Relaxed point defects in In3AlAs4 (P-43m)

Each is one defect in a periodic cell, named by the atoms that it adds and removes. Nearby atoms may have rearranged, and its site needn't be the most stable one. Unless it was free, the lattice is the bulk crystal's, which may come from another functional.

Pd in place of one Al atom (Al5As24In18Pd, charge -2, atomic moments summing to 0.7 μB), relaxed in r2SCAN+rVV10:
48
Lattice="-5.9717 -5.9717 5.9717 -5.9717 5.9717 5.9717 -5.9717 0 -11.9433" pbc="T T T"
As -7.397 -1.323 -10.497
As -7.431 1.428 -7.417
As -10.553 -1.478 -7.35
Pd -11.935 -5.94 -5.967
Al -11.937 0.009 -5.964
Al -5.99 0.016 -6.005
In -8.969 3.05 -6.033
In -8.982 -3.051 -5.914
As -13.317 -1.481 -4.579
As -7.404 -1.415 -4.554
As -10.523 1.488 -4.554
As -4.576 1.464 -4.59
As -10.483 -4.631 -4.496
In -11.883 -3.041 -2.997
In -5.97 -2.952 -2.968
In -14.865 -0.081 -3.009
In -8.974 0.033 -3.016
In -3.015 0.052 -3.04
In -12.002 3.042 -2.996
As -10.523 -1.391 -1.43
As -4.524 -1.405 -1.434
As -16.472 -1.329 -1.431
As -13.365 1.426 -1.43
As -7.395 1.439 -1.443
As -10.502 4.546 -1.42
In -8.954 -2.928 0.008
Al -11.946 0.024 0.024
Al -5.957 0.019 -0.005
In -8.95 2.989 0.007
As -13.378 -1.406 1.448
As -7.38 -1.397 1.449
As -4.534 1.424 1.439
As -7.395 4.544 1.436
As -10.504 1.442 1.46
In -11.932 -2.951 2.985
In -6.012 -3.045 3.015
In -3.034 -0.076 3.022
In -8.927 0.033 3.03
In -5.891 3.039 3.007
In -14.884 0.053 3.053
As -7.422 -4.631 4.514
As -10.502 -1.41 4.569
As -13.328 1.467 4.609
As -7.375 1.489 4.566
In -8.922 -3.045 5.922
Al -11.912 0.022 6.022
In -8.925 3.054 6.041
As -10.463 1.432 7.431

Pd in place of one Al atom (Al5As24In18Pd, atomic moments summing to 0.7 μB), relaxed in r2SCAN+rVV10:
48
Lattice="-5.9717 -5.9717 5.9717 -5.9717 5.9717 5.9717 -5.9717 0 -11.9433" pbc="T T T"
As -7.44 1.453 -7.389
In -8.986 -3.075 -5.976
Al -6.008 0.007 -5.974
In -8.958 3.08 -5.985
As -10.544 -4.699 -4.583
As -7.45 -1.449 -4.57
As -4.563 1.448 -4.559
As -10.525 1.507 -4.564
In -14.795 0.001 -3.113
In -11.927 -3.074 -3.031
In -5.986 -2.97 -3.001
In -8.979 0.028 -3.022
In -3.023 -0.001 -3.02
In -11.947 3.086 -3.008
As -10.52 -1.446 -1.478
As -16.369 -1.287 -1.532
As -13.341 1.449 -1.477
As -4.577 -1.403 -1.442
As -7.406 1.423 -1.44
As -10.506 4.568 -1.405
In -8.961 -2.96 -0.002
Al -11.927 0.008 -0.026
Al -5.994 0.004 0.026
In -8.958 2.977 -0.002
As -13.341 -1.403 1.441
As -10.509 1.424 1.438
As -7.41 4.569 1.404
As -7.4 -1.451 1.479
As -1.549 -1.278 1.534
As -4.581 1.45 1.469
In -5.985 -3.074 3.028
In -11.93 -2.969 2.999
In -14.894 -0.003 3.018
In -8.938 0.027 3.019
In -5.97 3.083 3.001
In -3.123 0.014 3.109
As -7.373 -4.699 4.583
As -4.611 -1.483 4.61
As -10.471 -1.444 4.569
As -13.357 1.45 4.558
As -7.391 1.507 4.562
In -8.931 -3.074 5.966
Al -11.911 0.012 5.973
Al -5.974 0.039 5.972
In -8.952 3.084 5.983
Pd -5.972 5.737 5.971
As -7.332 -1.487 7.33
As -10.472 1.453 7.391

Pd in place of one Al atom (Al5As24In18Pd, charge +2, atomic moments summing to 0.6 μB), relaxed in r2SCAN+rVV10:
48
Lattice="-5.9717 -5.9717 5.9717 -5.9717 5.9717 5.9717 -5.9717 0 -11.9433" pbc="T T T"
As -7.407 1.437 -7.405
In -8.934 -2.998 -6.013
Al -5.984 0.002 -5.964
In -8.936 3.007 -5.951
As -10.528 -4.619 -4.603
As -10.51 1.456 -4.557
As -7.422 -1.435 -4.549
As -4.542 1.439 -4.545
In -14.858 0.022 -3.052
In -11.955 -3.02 -3.012
In -5.979 -2.984 -2.998
In -8.953 0.013 -2.99
In -3.029 -0.043 -3.003
In -11.901 3.038 -3.018
As -10.505 -1.448 -1.462
As -13.352 1.452 -1.473
As -4.581 -1.417 -1.419
As -16.435 -1.335 -1.43
As -7.395 1.428 -1.426
As -10.512 4.565 -1.421
In -8.959 -2.981 -0.004
Al -11.927 0.009 -0.035
Al -5.993 0.007 0.035
In -8.958 2.975 -0.003
As -13.336 -1.418 1.416
As -1.49 -1.336 1.439
As -10.517 1.429 1.425
As -7.404 4.565 1.42
As -7.41 -1.453 1.462
As -4.57 1.454 1.47
In -11.935 -2.985 2.995
In -5.957 -3.02 3.007
In -14.885 -0.047 2.999
In -8.961 0.012 2.986
In -3.057 0.029 3.049
In -6.013 3.037 3.011
As -10.498 -1.43 4.546
As -13.376 1.44 4.538
As -7.393 -4.616 4.606
As -4.575 -1.455 4.571
As -7.406 1.456 4.555
In -8.975 3.01 5.946
In -8.984 -2.998 6.005
Al -11.934 0.004 5.961
Al -5.974 0.018 5.973
Pd -5.976 5.91 5.973
As -7.373 -1.455 7.371
As -10.508 1.434 7.406

Cu in place of one In atom (Al6As24CuIn17, charge -2), relaxed in r2SCAN+rVV10:
48
Lattice="-5.9717 -5.9717 5.9717 -5.9717 5.9717 5.9717 -5.9717 0 -11.9433" pbc="T T T"
As -7.396 -1.42 -10.515
In -8.883 0.047 -8.886
As -7.232 1.558 -7.54
As -10.495 -1.416 -7.392
Al -6.031 0.036 -6.013
In -8.88 2.914 -6.032
Al -11.882 -5.936 -5.928
In -9.031 -3.058 -5.914
Al -11.97 -0.045 -5.918
As -7.438 -1.421 -4.559
As -10.495 1.431 -4.553
As -4.547 1.429 -4.555
As -10.679 -4.413 -4.403
As -13.212 -1.554 -4.416
Cu -11.94 -2.969 -2.987
In -6.004 -2.98 -3.003
In -14.847 -0.064 -3.035
In -2.984 0.017 -2.986
In -11.939 2.977 -2.986
In -9.033 -0.064 -2.937
As -10.672 -1.552 -1.555
As -16.445 -1.418 -1.411
As -4.548 -1.43 -1.432
As -13.384 1.431 -1.419
As -7.408 1.413 -1.44
As -10.515 4.555 -1.427
In -9.031 -2.932 -0.069
Al -11.912 -0.044 -0.052
Al -5.964 0.016 0.017
In -8.959 2.985 -0.01
As -13.386 -1.419 1.42
As -7.409 -1.441 1.416
As -10.52 1.423 1.423
As -4.504 1.431 1.441
As -7.392 4.539 1.434
In -14.999 0.046 2.912
In -11.952 -2.978 2.976
In -5.957 -2.979 2.996
In -8.955 0.001 2.987
In -5.934 2.994 3.005
As -13.408 1.429 4.531
As -7.392 -4.545 4.555
As -10.503 -1.439 4.559
As -7.389 1.423 4.551
In -8.881 -2.932 6.038
Al -11.949 0.016 5.958
In -8.953 2.985 5.98
As -10.501 1.413 7.413

Cu in place of one In atom (Al6As24CuIn17, atomic moments summing to 1.2 μB), loosely relaxed in r2SCAN+rVV10:
48
Lattice="-5.9717 -5.9717 5.9717 -5.9717 5.9717 5.9717 -5.9717 0 -11.9433" pbc="T T T"
In -8.86 0.073 -8.962
As -7.247 1.589 -7.493
As -10.462 -1.394 -7.436
Al -11.92 -5.939 -5.978
In -9.003 -3.021 -5.969
Al -5.975 0.05 -5.985
In -8.909 2.957 -5.98
Al -11.911 -0.044 -5.949
As -7.43 -1.416 -4.577
As -13.353 4.552 -4.56
As -10.682 -4.403 -4.473
As -10.503 1.426 -4.536
As -4.552 1.447 -4.523
As -13.2 -1.577 -4.446
Cu -11.892 -2.997 -2.987
In -5.988 -2.976 -3.004
In -14.847 -0.086 -2.999
In -9.035 -0.087 -2.968
In -2.982 0.003 -2.991
In -11.944 2.991 -2.981
In -6.006 2.989 -2.963
As -10.713 -1.551 -1.499
As -16.457 -1.431 -1.406
As -4.543 -1.431 -1.433
As -13.38 1.427 -1.425
As -7.445 1.384 -1.437
As -10.524 4.56 -1.42
In -9.01 -2.961 -0.029
Al -11.965 -0.024 0.002
Al -5.97 0.002 0.002
In -8.957 2.982 -0.002
As -7.413 -1.429 1.414
As -10.523 1.419 1.421
As -4.526 1.435 1.427
As -7.392 4.531 1.435
As -13.416 -1.398 1.47
In -5.938 -2.977 2.959
In -8.96 0.001 2.992
In -15.018 0.078 2.968
In -5.952 2.977 3.007
As -7.382 -4.531 4.517
As -13.393 1.445 4.54
As -10.504 -1.439 4.565
As -7.387 1.399 4.571
In -8.899 -2.978 5.997
Al -11.947 0.007 5.972
In -8.956 2.979 5.973
As -10.468 1.387 7.413

Cu in place of one In atom (Al6As24CuIn17, charge +2, atomic moments summing to 1.2 μB), relaxed in r2SCAN+rVV10:
48
Lattice="-5.9717 -5.9717 5.9717 -5.9717 5.9717 5.9717 -5.9717 0 -11.9433" pbc="T T T"
In -8.861 0.051 -8.979
As -7.209 1.544 -7.499
In -9.033 -2.996 -5.96
Al -11.887 0.001 -5.976
Al -5.964 0.009 -5.967
In -8.872 2.98 -5.989
As -7.439 -1.425 -4.566
As -10.478 1.446 -4.556
As -4.569 1.449 -4.521
As -10.71 -4.426 -4.444
As -13.145 -1.531 -4.447
Cu -11.929 -2.988 -2.986
In -5.986 -2.987 -3.006
In -14.862 -0.059 -2.995
In -9.018 -0.058 -2.976
In -2.987 0.004 -2.989
In -11.938 2.982 -2.988
In -5.999 2.99 -2.944
As -10.742 -1.529 -1.521
As -16.447 -1.422 -1.403
As -4.551 -1.423 -1.438
As -13.398 1.448 -1.417
As -7.439 1.387 -1.424
As -10.523 4.534 -1.405
In -9.018 -2.992 -0.037
Al -11.994 0.005 0.01
Al -5.966 -0.001 0.004
Al -0.008 0.005 -0.004
In -8.937 2.974 0.022
As -7.422 -1.435 1.397
As -10.518 1.414 1.419
As -4.524 1.438 1.436
As -7.387 4.546 1.444
As -13.403 -1.388 1.48
In -5.935 -2.987 2.943
In -8.955 -0.011 2.984
In -15.022 0.052 3.006
In -5.95 2.984 3.006
As -7.372 -4.525 4.521
As -4.509 -1.393 4.496
As -13.387 1.44 4.538
As -10.491 -1.428 4.576
As -7.386 1.409 4.555
In -8.973 2.968 5.944
In -8.898 -2.994 6.002
Al -11.949 0 5.974
As -10.471 1.385 7.395
As -7.392 4.53 7.378

Cu in place of one In atom (Al6As24CuIn17, charge +4), loosely relaxed in r2SCAN+rVV10:
48
Lattice="-5.9717 -5.9717 5.9717 -5.9717 5.9717 5.9717 -5.9717 0 -11.9433" pbc="T T T"
In -8.874 0.049 -8.998
As -7.228 1.551 -7.527
As -10.508 4.542 -7.362
In -9.029 -2.984 -5.958
Al -11.876 -0.035 -5.974
Al -5.944 0.029 -5.981
In -8.867 2.986 -5.979
As -7.439 -1.404 -4.581
As -10.488 1.433 -4.552
As -4.582 1.489 -4.526
As -10.755 -4.411 -4.449
As -13.145 -1.568 -4.434
Cu -11.912 -2.974 -2.967
In -5.971 -2.96 -3.005
In -14.879 -0.079 -2.977
In -8.975 -0.038 -2.961
In -3.006 0.015 -3.009
In -11.945 2.975 -2.984
In -6.011 3.023 -2.943
As -10.774 -1.522 -1.516
As -4.537 -1.403 -1.434
As -13.411 1.446 -1.421
As -7.424 1.397 -1.403
As -10.524 4.539 -1.415
In -8.997 -2.963 -0.034
Al -11.99 0.046 0.022
Al -5.947 0.006 0.007
Al -0.05 -0.008 -0.008
In -8.924 2.999 0.028
As -7.4 -1.419 1.404
As -10.511 1.442 1.416
As -4.53 1.443 1.442
As -13.417 -1.359 1.467
As -7.379 4.565 1.455
In -5.938 -3.012 2.936
In -8.958 -0.006 2.966
In -15.018 0.086 3.028
In -5.97 2.963 3.007
As -7.384 -4.511 4.525
As -4.514 -1.402 4.478
As -13.377 1.464 4.54
As -10.49 -1.403 4.578
As -7.382 1.393 4.583
In -8.989 2.962 5.935
In -8.935 -2.992 5.987
Al -11.949 0.015 5.974
As -10.459 1.369 7.397
As -7.4 4.515 7.388

Cu in place of one In atom (Al6As24CuIn17, charge -1, atomic moments summing to 0.6 μB), loosely relaxed in r2SCAN+rVV10:
48
Lattice="-5.9717 -5.9717 5.9717 -5.9717 5.9717 5.9717 -5.9717 0 -11.9433" pbc="T T T"
In -8.844 0.045 -8.928
As -7.192 1.529 -7.506
Al -11.927 -0.008 -5.963
Al -6.001 0.003 -5.979
In -8.849 2.939 -6.022
In -9.049 -3.032 -5.932
As -7.445 -1.436 -4.553
As -10.477 1.446 -4.568
As -4.551 1.423 -4.536
As -10.701 -4.439 -4.438
As -13.159 -1.518 -4.45
Cu -11.945 -2.983 -2.992
In -6.001 -2.99 -2.999
In -14.827 -0.063 -3.027
In -9.046 -0.068 -2.959
In -2.976 0.004 -2.989
In -11.935 2.975 -2.988
In -5.981 2.987 -2.972
As -10.717 -1.524 -1.529
As -16.422 -1.433 -1.426
As -4.546 -1.435 -1.439
As -13.395 1.445 -1.412
As -7.422 1.391 -1.44
As -10.513 4.534 -1.414
In -9.048 -2.959 -0.068
Al -17.86 0.006 0.004
Al -11.949 -0.012 -0.015
Al -5.959 0.004 0.007
In -8.944 2.973 -0.001
As -7.419 -1.448 1.396
As -10.514 1.421 1.427
As -4.49 1.426 1.431
As -7.381 4.532 1.433
As -13.388 -1.406 1.454
In -15.022 0.043 2.942
In -5.945 -2.982 2.965
In -8.95 -0.01 2.982
In -5.922 2.984 2.992
As -7.372 -4.548 4.531
As -4.511 -1.401 4.512
As -13.409 1.426 4.532
As -7.384 1.423 4.534
As -10.483 -1.446 4.57
In -8.851 -2.958 6.029
Al -11.944 0.004 5.959
In -8.955 2.975 5.963
As -10.481 1.395 7.402
As -7.381 4.533 7.377

Cu in place of one In atom (Al6As24CuIn17, charge +1, atomic moments summing to 0.6 μB), loosely relaxed in r2SCAN+rVV10:
48
Lattice="-5.9717 -5.9717 5.9717 -5.9717 5.9717 5.9717 -5.9717 0 -11.9433" pbc="T T T"
In -8.844 0.065 -8.98
As -7.205 1.565 -7.504
In -9.04 -2.997 -5.971
Al -11.89 -0.006 -5.973
Al -5.968 0.028 -5.973
In -8.87 2.968 -5.998
As -7.449 -1.416 -4.573
As -10.487 1.449 -4.554
As -10.727 -4.426 -4.48
As -13.152 -1.544 -4.451
As -4.567 1.452 -4.524
Cu -11.856 -2.99 -2.989
In -5.997 -2.976 -3.002
In -14.837 -0.076 -3
In -9.041 -0.066 -2.977
In -2.988 0.009 -2.999
In -11.948 2.99 -2.986
In -6.007 2.996 -2.953
As -10.771 -1.503 -1.502
As -16.438 -1.436 -1.415
As -4.552 -1.423 -1.44
As -7.446 1.386 -1.433
As -13.404 1.45 -1.416
As -10.53 4.549 -1.414
In -9.032 -2.966 -0.041
Al -11.994 0.022 0.025
Al -5.97 0.001 -0.001
In -8.947 2.982 0.006
As -7.43 -1.421 1.401
As -10.522 1.432 1.428
As -4.52 1.438 1.426
As -7.389 4.541 1.434
As -13.412 -1.386 1.479
In -5.946 -2.976 2.938
In -8.964 0.002 2.993
In -15.039 0.066 2.977
In -5.95 2.98 2.996
As -7.374 -4.535 4.508
As -4.503 -1.381 4.487
As -13.407 1.449 4.533
As -10.492 -1.44 4.578
As -7.39 1.409 4.561
In -8.873 -2.992 6.003
Al -11.95 0.007 5.968
In -8.972 2.975 5.958
As -10.47 1.384 7.405
As -7.385 4.539 7.366
Al -11.928 0.003 11.911

Cu in place of one In atom (Al6As24CuIn17, charge +3, atomic moments summing to 0.6 μB), loosely relaxed in r2SCAN+rVV10:
48
Lattice="-5.9717 -5.9717 5.9717 -5.9717 5.9717 5.9717 -5.9717 0 -11.9433" pbc="T T T"
In -8.862 0.05 -9
As -7.214 1.548 -7.508
In -9.031 -2.992 -5.962
Al -11.891 -0.009 -5.978
Al -5.933 0.014 -5.973
In -8.875 2.975 -5.988
As -7.429 -1.419 -4.575
As -10.492 1.432 -4.544
As -4.567 1.466 -4.522
As -10.723 -4.432 -4.43
As -13.157 -1.552 -4.439
Cu -11.921 -2.986 -2.987
In -5.977 -2.981 -3.002
In -14.876 -0.065 -3
In -8.996 -0.062 -2.979
In -2.982 0.009 -2.993
In -11.944 2.974 -2.976
In -6.008 2.99 -2.946
As -10.774 -1.534 -1.518
As -16.449 -1.431 -1.398
As -4.542 -1.414 -1.44
As -13.412 1.438 -1.414
As -7.439 1.379 -1.417
As -10.519 4.531 -1.412
In -8.996 -2.977 -0.029
Al -12.002 0.008 0.02
Al -5.957 -0.001 0.002
Al -0.006 -0.002 -0.01
In -8.925 2.972 0.03
As -7.419 -1.414 1.4
As -10.525 1.42 1.415
As -4.529 1.437 1.436
As -7.383 4.554 1.443
As -13.412 -1.394 1.483
In -5.936 -2.986 2.929
In -8.962 -0.008 2.987
In -15.005 0.058 3.012
In -5.956 2.98 3.006
As -7.361 -4.517 4.524
As -4.508 -1.393 4.498
As -13.385 1.451 4.54
As -10.499 -1.43 4.575
As -7.386 1.403 4.561
In -8.974 2.97 5.938
In -8.911 -3 5.992
Al -11.949 0.005 5.971
As -10.469 1.384 7.39
As -7.386 4.522 7.38

Ni in place of one Al atom (Al5As24In18Ni, charge -1, atomic moments summing to 1.6 μB), loosely relaxed in r2SCAN+rVV10:
48
Lattice="-5.9717 -5.9717 5.9717 -5.9717 5.9717 5.9717 -5.9717 0 -11.9433" pbc="T T T"
As -7.407 1.435 -7.406
In -9.004 -3.04 -5.95
Al -5.978 0.008 -5.971
In -8.968 3.025 -6.017
As -10.618 -4.645 -4.643
As -7.425 -1.436 -4.558
As -10.518 1.47 -4.55
As -4.531 1.431 -4.528
In -11.916 -3.037 -3.036
In -5.978 -2.966 -2.985
In -8.969 0.016 -2.999
In -11.98 3.041 -3.015
In -2.948 0.034 -2.943
As -10.525 -1.435 -1.451
As -13.375 1.444 -1.453
As -4.545 -1.416 -1.426
As -16.488 -1.336 -1.418
As -7.4 1.434 -1.431
As -10.514 4.556 -1.433
In -8.96 -2.972 -0.002
Al -11.95 0.012 -0.017
Al -5.97 0.008 0.018
In -8.957 2.999 -0.002
As -13.374 -1.416 1.424
As -1.422 -1.321 1.411
As -10.515 1.436 1.43
As -4.542 1.44 1.447
As -7.402 4.557 1.434
As -7.394 -1.44 1.454
In -14.97 0.033 2.941
In -11.939 -2.965 2.982
In -5.998 -3.04 3.037
In -8.949 0.016 2.998
In -3.011 -0.033 3.011
In -5.935 3.034 3.006
As -13.388 1.432 4.526
As -7.398 1.47 4.548
As -7.307 -4.644 4.647
As -10.497 -1.431 4.557
As -4.566 -1.439 4.566
In -8.918 -3.036 5.945
Al -11.941 0.013 5.972
Al -5.974 0.019 5.972
In -8.941 3.032 6.013
Ni -5.966 5.847 5.961
As -7.379 -1.442 7.377
As -10.506 1.439 7.405
In -8.934 -0.034 8.929

Ni in place of one Al atom (Al5As24In18Ni, charge +1, atomic moments summing to 1.5 μB), loosely relaxed in r2SCAN+rVV10:
48
Lattice="-5.9717 -5.9717 5.9717 -5.9717 5.9717 5.9717 -5.9717 0 -11.9433" pbc="T T T"
As -7.436 1.448 -7.388
In -8.974 -3.045 -5.988
Al -6.002 0.004 -5.963
In -8.98 3.053 -5.967
As -10.584 -4.679 -4.608
As -7.438 -1.453 -4.554
As -10.517 1.459 -4.556
As -4.555 1.438 -4.548
In -11.946 -3.045 -3.011
In -5.974 -2.979 -2.996
In -8.96 0.011 -2.996
In -3.006 0.002 -3
In -11.916 3.049 -3.013
As -10.515 -1.452 -1.466
As -13.361 1.442 -1.475
As -4.563 -1.408 -1.429
As -7.399 1.427 -1.43
As -10.514 4.572 -1.415
In -8.96 -2.98 -0.004
Al -11.929 0.005 -0.028
Al -5.989 0.002 0.029
Ni -0.005 -0.004 0.002
In -8.956 2.982 -0.003
As -13.353 -1.409 1.424
As -1.373 -1.288 1.372
As -10.511 1.429 1.428
As -7.4 4.572 1.415
As -7.403 -1.456 1.463
As -4.562 1.444 1.47
In -11.939 -2.977 2.992
In -5.971 -3.045 3.006
In -14.909 -0.002 2.993
In -8.955 0.01 2.993
In -3.009 -0.005 3.008
In -5.992 3.049 3.006
As -13.365 1.44 4.542
As -7.341 -4.678 4.613
As -4.564 -1.463 4.558
As -10.48 -1.448 4.553
As -7.395 1.459 4.553
In -8.943 -3.045 5.979
Al -11.916 0.007 5.958
Al -5.974 0.01 5.974
In -8.931 3.053 5.957
As -7.385 -1.463 7.385
As -10.479 1.446 7.392
In -8.938 -0.018 8.933
As -10.583 -1.289 10.584

Ni in place of one Al atom (Al5As24In18Ni, charge +3, atomic moments summing to 2.6 μB), loosely relaxed in r2SCAN+rVV10:
48
Lattice="-5.9717 -5.9717 5.9717 -5.9717 5.9717 5.9717 -5.9717 0 -11.9433" pbc="T T T"
As -7.325 -1.262 -10.569
As -7.429 1.442 -7.386
In -8.961 -3.05 -5.983
Al -5.999 0.004 -5.952
In -8.977 3.041 -5.967
As -10.6 -4.689 -4.625
As -7.435 -1.449 -4.551
As -10.526 1.457 -4.567
As -4.557 1.436 -4.545
In -11.944 -3.055 -3.012
In -8.972 0.018 -3.001
In -3.003 0.02 -2.983
In -11.91 3.032 -3.004
In -5.973 2.99 -2.98
As -10.515 -1.454 -1.471
As -13.36 1.429 -1.468
As -4.568 -1.393 -1.411
As -7.406 1.432 -1.43
As -10.518 4.589 -1.416
In -8.961 -2.995 -0.009
Al -11.907 0.003 -0.027
Al -6.009 0.006 0.03
In -8.957 2.986 -0.002
As -13.341 -1.401 1.413
As -10.505 1.433 1.428
As -7.392 4.597 1.416
As -7.404 -1.459 1.463
As -4.568 1.439 1.468
In -5.973 -3.053 3.005
In -14.914 0.007 2.977
In -8.946 0.016 2.995
In -3.019 -0.017 3.017
In -11.937 2.992 2.977
In -5.997 3.042 3.001
As -13.363 1.439 4.53
As -7.322 -4.679 4.637
As -4.57 -1.469 4.568
As -10.485 -1.439 4.552
As -7.384 1.46 4.561
Al -11.92 0.016 5.943
In -8.966 -3.049 5.974
Al -5.971 0.01 5.97
In -8.933 3.039 5.957
Ni -5.977 5.956 5.974
As -7.377 -1.463 7.373
As -10.487 1.443 7.39
In -8.937 -0.032 8.923
As -10.595 -1.266 10.592

Ni in place of one Al atom (Al5As24In18Ni, charge -2, atomic moments summing to 0.9 μB), loosely relaxed in r2SCAN+rVV10:
48
Lattice="-5.9717 -5.9717 5.9717 -5.9717 5.9717 5.9717 -5.9717 0 -11.9433" pbc="T T T"
As -7.326 -1.297 -10.586
As -7.436 1.431 -7.415
Al -5.996 0.008 -5.997
In -8.995 3.048 -6.042
In -9.012 -3.067 -5.928
As -10.588 -4.674 -4.601
As -7.422 -1.438 -4.562
As -4.563 1.443 -4.565
As -10.525 1.471 -4.555
In -11.899 -3.057 -3.03
In -5.974 -2.959 -2.977
In -14.928 -0.086 -2.98
In -8.977 0.017 -3.015
In -2.972 0.064 -2.986
In -12.008 3.047 -3.024
As -13.378 1.43 -1.452
As -10.532 -1.421 -1.448
As -4.528 -1.411 -1.434
As -7.404 1.431 -1.44
As -10.515 4.548 -1.436
In -8.962 -2.954 -0.002
Al -11.956 0.014 -0.003
Al -5.964 0.006 0.005
In -8.958 2.997 -0.002
As -13.389 -1.411 1.431
As -10.513 1.435 1.441
As -4.539 1.424 1.444
As -7.4 4.548 1.436
As -7.388 -1.429 1.452
In -6.014 -3.063 3.031
In -11.945 -2.959 2.976
In -2.989 -0.084 2.976
In -8.941 0.018 3.013
In -14.943 0.064 2.983
In -5.902 3.041 3.014
As -7.336 -4.674 4.607
As -4.565 -1.462 4.564
As -10.502 -1.431 4.561
As -13.357 1.445 4.565
As -7.388 1.47 4.551
In -8.911 -3.061 5.921
Al -11.925 0.014 5.997
Al -5.974 -0.001 5.973
In -8.914 3.052 6.032
As -7.382 -1.466 7.38
As -10.475 1.436 7.412
As -10.587 -1.307 10.581
Ni -11.938 -0.004 11.935

Ni in place of one Al atom (Al5As24In18Ni, atomic moments summing to 2.2 μB), loosely relaxed in r2SCAN+rVV10:
48
Lattice="-5.9717 -5.9717 5.9717 -5.9717 5.9717 5.9717 -5.9717 0 -11.9433" pbc="T T T"
In -8.937 -0.014 -8.975
As -7.409 1.443 -7.405
In -8.981 -3.008 -5.968
Al -5.981 0.007 -5.968
In -8.985 3.012 -5.989
As -10.586 -4.615 -4.617
As -7.414 -1.436 -4.546
As -10.512 1.437 -4.543
As -4.534 1.429 -4.533
In -11.937 -3.009 -3.017
In -5.971 -2.977 -2.984
In -8.955 0.006 -2.986
In -2.966 0.009 -2.964
In -11.95 3.013 -3.012
As -10.516 -1.438 -1.444
As -4.543 -1.42 -1.42
As -13.379 1.441 -1.447
As -7.397 1.434 -1.427
As -10.52 4.555 -1.431
In -8.958 -2.984 -0.003
Al -11.947 0.004 -0.017
Al -5.972 0.006 0.018
Ni -0.005 0.002 0.004
In -8.96 2.992 -0.003
As -13.374 -1.424 1.419
As -7.401 -1.439 1.443
As -1.364 -1.357 1.358
As -10.519 1.434 1.425
As -4.538 1.443 1.446
As -7.397 4.552 1.429
In -11.944 -2.978 2.982
In -5.978 -3.008 3.011
In -14.949 0.007 2.959
In -8.961 0.005 2.983
In -5.964 3.015 3.01
As -10.502 -1.436 4.544
As -4.539 -1.429 4.539
As -13.382 1.428 4.529
As -7.403 1.437 4.54
As -7.328 -4.615 4.613
In -8.933 -3.01 5.963
Al -11.936 0.005 5.967
Al -5.974 0.005 5.972
In -8.934 3.009 5.982
As -7.408 -1.428 7.404
As -10.508 1.44 7.403
In -8.98 -0.014 8.972
As -10.59 -1.347 10.59

Ni in place of one Al atom (Al5As24In18Ni, charge +2, atomic moments summing to 0.8 μB), relaxed in r2SCAN+rVV10:
48
Lattice="-5.9717 -5.9717 5.9717 -5.9717 5.9717 5.9717 -5.9717 0 -11.9433" pbc="T T T"
In -8.976 -0.002 -8.93
As -7.425 1.447 -7.395
In -8.968 -3.027 -5.998
Al -6.001 0.009 -5.957
In -8.977 3.03 -5.967
As -10.613 -4.672 -4.65
As -7.437 -1.448 -4.55
As -10.515 1.455 -4.555
As -4.54 1.436 -4.538
In -11.959 -3.037 -3.018
In -5.972 -2.976 -2.992
In -8.95 0.011 -2.979
In -3.003 -0.024 -2.987
In -11.914 3.034 -3.018
As -10.515 -1.455 -1.466
As -13.374 1.446 -1.479
As -4.562 -1.41 -1.409
As -16.552 -1.28 -1.352
As -7.391 1.434 -1.421
As -10.528 4.574 -1.423
In -8.959 -2.981 -0.004
Al -11.936 0.013 -0.044
Al -5.983 0.011 0.045
In -8.958 2.989 -0.004
As -13.356 -1.411 1.406
As -1.376 -1.277 1.361
As -10.521 1.434 1.419
As -7.387 4.575 1.423
As -7.401 -1.459 1.466
As -4.548 1.448 1.475
In -11.941 -2.976 2.989
In -5.955 -3.037 3.013
In -14.913 -0.026 2.98
In -8.965 0.01 2.976
In -5.997 3.031 3.009
As -10.481 -1.444 4.549
As -13.378 1.436 4.531
As -4.561 -1.451 4.558
As -7.399 1.455 4.553
As -7.312 -4.671 4.655
In -8.948 -3.029 5.99
Al -11.917 0.01 5.953
Al -5.974 0.01 5.974
In -8.934 3.032 5.958
Ni -5.975 5.936 5.972
As -7.388 -1.45 7.386
As -10.49 1.444 7.399
In -8.94 -0.012 8.927
